Relaxed surfaces of YBO3 (R-3c)

Miller indices refer to the conventional cell with roughly a = 5.0 Å, c = 16.5 Å. A slab's termination, or an adsorbate's site, needn't be the most stable one. Unless it was free, the lattice is the bulk crystal's, which may come from another functional.

A (10-14) slab (8 B, 24 O and 8 Y atoms), relaxed in r2SCAN+rVV10:
40
Lattice="4.9681 0 0 0 7.9562 0 0 0 25.8974" pbc="T T F"
O 1.069 3.944 7.842
O 3.899 7.922 7.842
O 1.265 0.437 8.338
O 3.703 4.415 8.338
B 4.878 0.63 8.507
Y 2.48 2.406 8.517
B 0.09 4.608 8.507
Y 2.488 6.384 8.517
O 4.471 1.655 9.383
O 0.497 5.633 9.383
O 1.946 2.801 10.613
O 3.022 6.779 10.613
B 2.474 3.776 11.436
B 2.494 7.754 11.436
Y 0.009 1.954 11.531
O 3.832 3.925 11.55
Y 4.959 5.932 11.531
O 1.136 7.903 11.55
O 3.341 0.55 12.218
O 1.627 4.528 12.218
O 0.857 2.078 13.68
O 4.111 6.056 13.68
O 3.62 2.681 14.348
O 1.348 6.659 14.348
Y 2.493 0.674 14.366
Y 2.475 4.652 14.366
B 0.01 2.83 14.462
B 4.958 6.808 14.462
O 0.538 3.804 15.284
O 4.43 7.783 15.284
O 1.987 0.973 16.514
O 2.981 4.951 16.514
Y 4.964 0.222 17.381
B 2.394 1.998 17.391
Y 0.004 4.2 17.381
B 2.574 5.976 17.391
O 3.749 2.191 17.559
O 1.219 6.169 17.559
O 1.415 2.662 18.055
O 3.554 6.64 18.055

A (10-10) slab (16 B, 48 O and 16 Y atoms), relaxed in r2SCAN+rVV10 with the first 36 atoms held:
80
Lattice="4.9681 0 0 0 16.5387 0 0 0 25.8207" pbc="T T F"
Y 0 0 10.759
B 0 4.135 10.759
O 3.59 4.135 10.759
Y 0 8.269 10.759
B 0 12.404 10.759
O 1.378 12.404 10.759
O 1.795 1.378 11
O 3.173 9.648 11
O 0.689 4.135 11.952
O 4.279 12.404 11.952
B 2.484 1.378 12.193
O 3.862 1.378 12.193
Y 2.484 5.513 12.193
O 1.106 9.648 12.193
B 2.484 9.648 12.193
Y 2.484 13.782 12.193
O 4.279 6.891 12.434
O 0.689 15.16 12.434
O 1.795 1.378 13.387
O 3.173 9.648 13.387
Y 0 2.756 13.627
B 0 6.891 13.627
O 1.378 6.891 13.627
Y 0 11.026 13.627
B 0 15.16 13.627
O 3.59 15.16 13.627
O 3.173 4.135 13.868
O 1.795 12.404 13.868
O 4.279 6.891 14.821
O 0.689 15.16 14.821
Y 2.484 0 15.062
O 1.106 4.135 15.062
B 2.484 4.135 15.062
Y 2.484 8.269 15.062
B 2.484 12.404 15.062
O 3.862 12.404 15.062
O 1.151 2.171 7.677
O 4.02 3.343 7.739
O 3.817 10.44 7.677
O 0.948 11.612 7.739
B 4.854 2.258 8.098
Y 4.902 5.335 8.059
O 2.049 6.012 8.09
B 0.114 10.527 8.098
Y 0.066 13.605 8.059
O 2.92 14.281 8.09
O 4.317 1.39 9.066
O 0.651 9.66 9.066
B 2.531 6.591 9.236
B 2.437 14.861 9.236
Y 2.478 2.688 9.266
O 3.908 6.846 9.294
Y 2.49 10.958 9.266
O 1.06 15.115 9.294
O 0.759 4.168 9.637
O 4.209 12.437 9.637
O 1.777 6.841 10.373
O 3.191 15.11 10.373
O 4.261 1.429 15.447
O 0.707 9.698 15.447
O 3.243 4.102 16.183
O 1.725 12.371 16.183
O 1.424 1.424 16.526
O 3.544 9.693 16.526
B 0.047 1.678 16.585
Y 4.962 5.581 16.555
B 4.921 9.947 16.585
Y 0.006 13.85 16.555
O 1.833 6.879 16.754
O 3.135 15.149 16.754
O 4.533 2.258 17.731
B 2.37 6.012 17.723
O 0.436 10.527 17.731
B 2.598 14.281 17.723
Y 2.418 2.934 17.761
Y 2.55 11.203 17.761
O 1.536 4.926 18.082
O 3.635 6.099 18.144
O 3.432 13.196 18.082
O 1.333 14.368 18.144

A (21-34) slab (14 B, 42 O and 14 Y atoms), relaxed in r2SCAN+rVV10 with the first 28 atoms held:
70
Lattice="6.2144 0 0 -2.2428 12.5298 0 0 0 26.059" pbc="T T F"
O 1.996 3.911 11.096
O 1.111 0.906 11.262
Y 3.107 1.97 11.516
B 2.547 5.102 11.516
Y 1.986 8.235 11.516
B 1.425 11.367 11.516
O 5.103 3.034 11.77
O 4.219 0.029 11.936
O -1.682 10.49 12.19
O 1.425 10.274 12.356
O 3.982 8.206 12.61
O 3.097 5.201 12.775
Y 0 0 13.029
B -0.561 3.132 13.029
Y -1.121 6.265 13.029
B -1.682 9.397 13.029
O 0.874 7.329 13.284
O -0.01 4.324 13.449
O 2.547 2.255 13.703
O 5.654 2.04 13.869
O -0.247 12.501 14.123
O -1.131 9.496 14.289
B 2.547 1.163 14.543
Y 1.986 4.295 14.543
B 1.425 7.428 14.543
Y 0.864 10.56 14.543
O 2.86 11.624 14.797
O 1.976 8.619 14.963
O 2.304 7.977 7.936
O 2.209 10.449 7.951
O 1.898 3.961 8.441
Y 3.116 6.052 8.534
B 2.491 9.205 8.471
B 3.042 3.236 8.783
O 4.218 3.977 8.8
O -1.101 6.786 8.793
Y 2.15 12.395 8.835
O 3.063 1.888 9.186
O -0.281 1.63 9.401
O -2.018 11.935 9.598
Y 0.007 3.825 9.837
O 3.089 9.211 9.793
B -0.507 6.913 9.995
B 0.44 0.695 10.076
Y -1.125 9.996 10.138
O 0.838 11.319 10.277
O 0.038 8.14 10.41
O 2.574 6.198 10.666
O -0.438 5.849 10.881
O 4.41 6.68 15.178
O 1.397 6.331 15.393
O 3.934 4.39 15.649
O 3.134 1.21 15.782
Y 5.097 2.534 15.921
B 3.532 11.835 15.983
B 4.479 5.617 16.064
Y 3.964 8.704 16.222
O 0.883 3.319 16.266
O 5.99 0.594 16.461
O 4.253 10.9 16.658
O 0.908 10.642 16.873
Y 1.822 0.135 17.224
O 5.072 5.744 17.266
O -0.246 8.552 17.259
B 0.93 9.294 17.275
Y 0.855 6.478 17.525
B 1.481 3.325 17.588
O 2.074 8.569 17.618
O 1.763 2.081 18.108
O 1.668 4.553 18.123

A (11-23) slab (20 B, 60 O and 20 Y atoms), relaxed in r2SCAN+rVV10 with the first 30 atoms held:
100
Lattice="6.2144 0 0 -2.2428 16.7453 0 0 0 26.6237" pbc="T T F"
O 2.233 3.892 11.489
O 4.219 12.265 11.489
B 4.789 1.812 11.613
B 0.561 10.185 11.613
Y 1.121 7.104 12.179
Y 3.107 15.476 12.179
B 1.682 4.023 12.746
B 3.668 12.396 12.746
O 4.239 1.943 12.87
O 0.01 10.315 12.87
O 4.789 5.007 13.25
O -0.874 7.33 13.25
O 0.561 13.38 13.25
O 1.111 15.702 13.25
Y 2.243 0.942 13.312
Y 4.229 9.315 13.312
O 1.131 2.927 13.374
O 1.682 5.249 13.374
O 3.117 11.3 13.374
O 3.668 13.622 13.374
O 2.233 8.314 13.754
O -1.996 16.687 13.754
B 4.789 6.234 13.878
B 0.561 14.606 13.878
Y 5.35 3.153 14.444
Y 1.121 11.526 14.444
B 5.911 0.072 15.01
B 1.682 8.445 15.01
O 4.239 6.364 15.134
O 0.01 14.737 15.134
O -0.133 1.455 8.406
O 1.156 10.801 8.41
Y -1.391 14.659 8.385
O 0.943 6.935 8.529
O 2.84 2.706 8.633
B 0.008 11.552 8.582
O 2.731 15.449 8.586
B 2.795 4.096 8.688
O -1.18 10.857 8.669
O 1.433 4.579 8.833
Y -0.09 8.779 8.834
O -0.034 12.947 8.775
Y 4.209 0.91 8.896
O 3.84 4.878 8.877
O 3.202 13.227 8.994
O -0.046 16.295 9.009
B 0.864 5.825 9.262
O 4.137 8.169 9.253
B 2.47 14.337 9.373
Y 0.93 2.545 9.821
Y 3.074 11.09 9.754
B -0.552 16.339 10.283
O 0.183 5.804 10.493
B 3.582 8.157 10.483
O 1.834 14.405 10.588
O -1.239 15.157 10.669
O 5.196 2.914 10.92
O 0.512 8.977 10.949
O 4.844 0.572 11.024
Y 4.263 5.056 10.955
O 1.747 0.696 11.077
O 3.115 7.016 11.126
O 1.154 11.299 11.058
O 3.493 9.366 11.174
Y 0.021 13.178 11.151
O 4.964 9.263 15.449
O 2.738 1.188 15.547
Y 2.222 5.451 15.472
O -0.872 11.613 15.497
O 5.856 1.312 15.6
O 1.089 7.33 15.566
O 1.731 9.652 15.675
Y 4.195 13.574 15.669
O 3.261 15.716 15.704
O 3.482 3.473 15.955
O 0.409 4.224 16.036
B -1.339 10.472 16.141
O 2.06 12.825 16.13
B 2.795 2.291 16.341
Y 1.313 16.084 16.803
Y -0.831 7.54 16.869
B -0.227 4.293 17.251
O 4.321 10.461 17.37
B 1.379 12.804 17.361
O 2.289 2.334 17.615
O 5.255 5.402 17.63
Y 0.277 0.974 17.727
O -1.597 13.751 17.747
O 2.276 5.682 17.849
Y 2.332 9.85 17.79
O 0.81 14.05 17.791
B -0.552 14.533 17.936
O 5.726 3.18 18.038
B 2.235 7.077 18.042
O 3.423 7.772 17.954
O -0.597 15.923 17.99
O 1.3 11.695 18.095
O 4.619 0.429 18.218
Y 3.634 3.97 18.239
O 1.087 7.828 18.213

A (10-17) slab (20 B, 60 O and 20 Y atoms), relaxed in r2SCAN+rVV10 with the first 34 atoms held:
100
Lattice="9.9361 0 0 -2.484 11.4532 0 0 0 25.7681" pbc="T T F"
B 2.484 1.92 11.331
O 3.862 1.92 11.331
B 7.452 1.92 11.331
O 8.83 1.92 11.331
Y 0 0 11.849
Y 4.968 0 11.849
O 0.689 8.487 11.792
O 5.657 8.487 11.792
O 1.795 2.966 11.905
O 6.763 2.966 11.905
O -1.378 9.533 12.366
B 0 9.533 12.366
O 3.59 9.533 12.366
B 4.968 9.533 12.366
O -0.689 4.646 12.827
O 4.279 4.646 12.827
Y 2.484 7.612 12.884
Y 7.452 7.612 12.884
O 0.689 10.579 12.941
O 5.657 10.579 12.941
B 0 5.692 13.402
O 1.378 5.692 13.402
B 4.968 5.692 13.402
O 6.346 5.692 13.402
O 0.689 0.805 13.863
O 5.657 0.805 13.863
Y 2.484 3.771 13.92
Y 7.452 3.771 13.92
O -0.689 6.738 13.976
O 4.279 6.738 13.976
B 0 1.851 14.437
O 3.59 1.851 14.437
B 4.968 1.851 14.437
O 8.558 1.851 14.437
O 6.199 1.205 7.749
O 1.09 0.748 7.833
O 8.666 0.981 7.893
B 0.019 1.446 8.168
Y 7.672 2.892 8.186
O 3.871 1.476 8.321
B 5.117 1.904 8.272
O 1.277 9.002 8.556
O -0.042 2.728 8.747
O 3.718 9.038 8.745
O 5.573 3.147 8.796
O 6.506 8.479 8.878
Y 4.758 11.055 8.904
Y 0.143 11.27 8.868
B 2.45 9.488 9.028
O -1.255 9.394 9.399
B 7.302 9.449 9.398
O 8.132 4.621 9.642
O 3.579 5.292 9.718
O 2.375 10.655 9.784
Y 4.896 7.437 9.856
Y 0.104 7.681 9.873
O 1.16 5.616 9.962
O 6.677 10.564 9.975
B 2.482 5.962 10.127
B 7.539 5.67 10.325
O 6.179 5.725 10.445
O 6.782 0.896 10.701
Y 0.051 3.801 10.712
O 2.736 7.196 10.732
O 1.836 0.83 10.782
Y 4.912 3.848 10.764
O 8.311 6.659 10.901
O 1.625 8.565 14.867
O 0.648 2.941 14.986
O 7.2 8.028 15.036
Y 5.024 11.377 15.004
O 5.638 2.875 15.067
Y -0.051 11.424 15.056
O 3.757 9.499 15.323
B 2.397 9.555 15.443
B 7.454 9.263 15.641
O 3.259 4.66 15.793
O -1.16 9.608 15.806
Y -0.104 7.543 15.895
Y 5.04 7.788 15.912
O 7.561 4.569 15.984
O 6.357 9.933 16.05
O 1.804 10.604 16.126
O 1.255 5.831 16.37
B 2.634 5.776 16.37
B 7.486 5.736 16.74
Y -0.143 3.955 16.9
Y 5.178 4.17 16.864
O 3.43 6.745 16.89
O 6.847 0.624 16.972
O 2.526 1.043 17.021
O 6.218 6.186 17.023
O -1.277 6.222 17.212
O 8.549 2.295 17.447
B 7.304 1.867 17.496
Y 4.748 0.879 17.583
B 2.465 2.326 17.6
O 3.754 2.79 17.875
O 1.394 3.023 17.935
O 6.221 2.566 18.02
